Relaxed structures: R3m InSe(0001) on R-3m Bi2Te3(0001)

9 cells of InSe(0001) on 7 of Bi2Te3(0001), with [11-20] along [41-50]; the film is strained by −3.7% and −3.7% in the plane and +2.5% along its normal. The learned potential PET-MAD placed the film on the substrate, for up to three pairs of terminations. DFT then relaxed up to 6 Å on each side of the interface, with the rest of the substrate held and the rest of the film rigid, and the same atoms of each slab alone.

The strained slab of R3m InSe(0001) alone (54 In and 54 Se atoms), relaxed in r2SCAN+rVV10:
108
Lattice="-2.1966 11.4138 0 -8.7864 -7.6092 0 0 0 35.84" pbc="T T F"
Se -8.025 -4.5 6.544
Se -5.097 -1.964 6.545
Se -8.758 -0.695 6.544
Se -2.167 0.573 6.544
Se -5.829 1.841 6.545
Se -9.49 3.11 6.544
Se -2.9 4.378 6.544
Se -6.561 5.646 6.544
Se -3.632 8.182 6.545
In -7.293 -2.386 7.892
In -4.364 0.15 7.892
In -8.026 1.418 7.893
In -1.435 2.687 7.893
In -5.096 3.956 7.893
In -8.757 5.222 7.893
In -2.168 6.492 7.893
In -5.828 7.759 7.893
In -2.9 10.296 7.893
In -7.291 -2.384 10.668
In -4.362 0.152 10.668
In -8.023 1.42 10.669
In -1.433 2.688 10.668
In -5.094 3.957 10.668
In -8.755 5.225 10.669
In -2.166 6.493 10.669
In -5.827 7.761 10.668
In -2.897 10.298 10.669
Se -8.023 -4.498 12.015
Se -5.094 -1.962 12.015
Se -8.755 -0.693 12.015
Se -2.166 0.575 12.015
Se -5.827 1.843 12.015
Se -9.488 3.111 12.015
Se -2.898 4.379 12.015
Se -6.559 5.648 12.015
Se -3.63 8.184 12.015
Se -8.751 -6.609 15.179
Se -5.822 -4.073 15.179
Se -9.483 -2.804 15.179
Se -2.894 -1.536 15.179
Se -6.555 -0.268 15.179
Se -10.216 1 15.179
Se -3.626 2.268 15.179
Se -7.287 3.537 15.179
Se -4.358 6.073 15.179
In -8.019 -4.495 16.529
In -5.091 -1.959 16.529
In -8.752 -0.691 16.529
In -2.162 0.578 16.529
In -5.823 1.846 16.529
In -9.484 3.114 16.529
In -2.894 4.382 16.529
In -6.555 5.65 16.529
In -3.626 8.187 16.529
In -8.023 -4.498 19.307
In -5.094 -1.962 19.307
In -8.755 -0.694 19.307
In -2.165 0.574 19.307
In -5.826 1.843 19.307
In -9.487 3.111 19.307
In -2.897 4.379 19.307
In -6.558 5.647 19.307
In -3.63 8.184 19.307
Se -8.755 -6.612 20.656
Se -5.827 -4.075 20.656
Se -9.488 -2.807 20.656
Se -2.898 -1.539 20.656
Se -6.559 -0.271 20.656
Se -10.22 0.998 20.656
Se -3.63 2.266 20.656
Se -7.291 3.534 20.656
Se -4.362 6.07 20.656
Se -7.287 -2.382 23.82
Se -4.358 0.155 23.82
Se -8.019 1.423 23.82
Se -1.429 2.691 23.82
Se -5.09 3.959 23.82
Se -8.751 5.227 23.82
Se -2.162 6.496 23.82
Se -5.823 7.764 23.82
Se -2.894 10.3 23.82
In -8.752 -6.609 25.169
In -5.823 -4.073 25.169
In -9.484 -2.804 25.169
In -2.894 -1.536 25.169
In -6.555 -0.268 25.169
In -10.216 1 25.169
In -3.626 2.268 25.169
In -7.287 3.537 25.169
In -4.358 6.073 25.169
In -8.755 -6.611 27.948
In -5.826 -4.075 27.948
In -9.487 -2.807 27.948
In -2.898 -1.539 27.948
In -6.559 -0.27 27.948
In -10.22 0.998 27.948
In -3.63 2.266 27.948
In -7.291 3.534 27.948
In -4.362 6.071 27.948
Se -7.29 -2.385 29.296
Se -4.362 0.151 29.296
Se -8.023 1.419 29.296
Se -1.433 2.687 29.296
Se -5.094 3.956 29.296
Se -8.755 5.224 29.296
Se -2.165 6.492 29.296
Se -5.826 7.76 29.296
Se -2.897 10.297 29.296
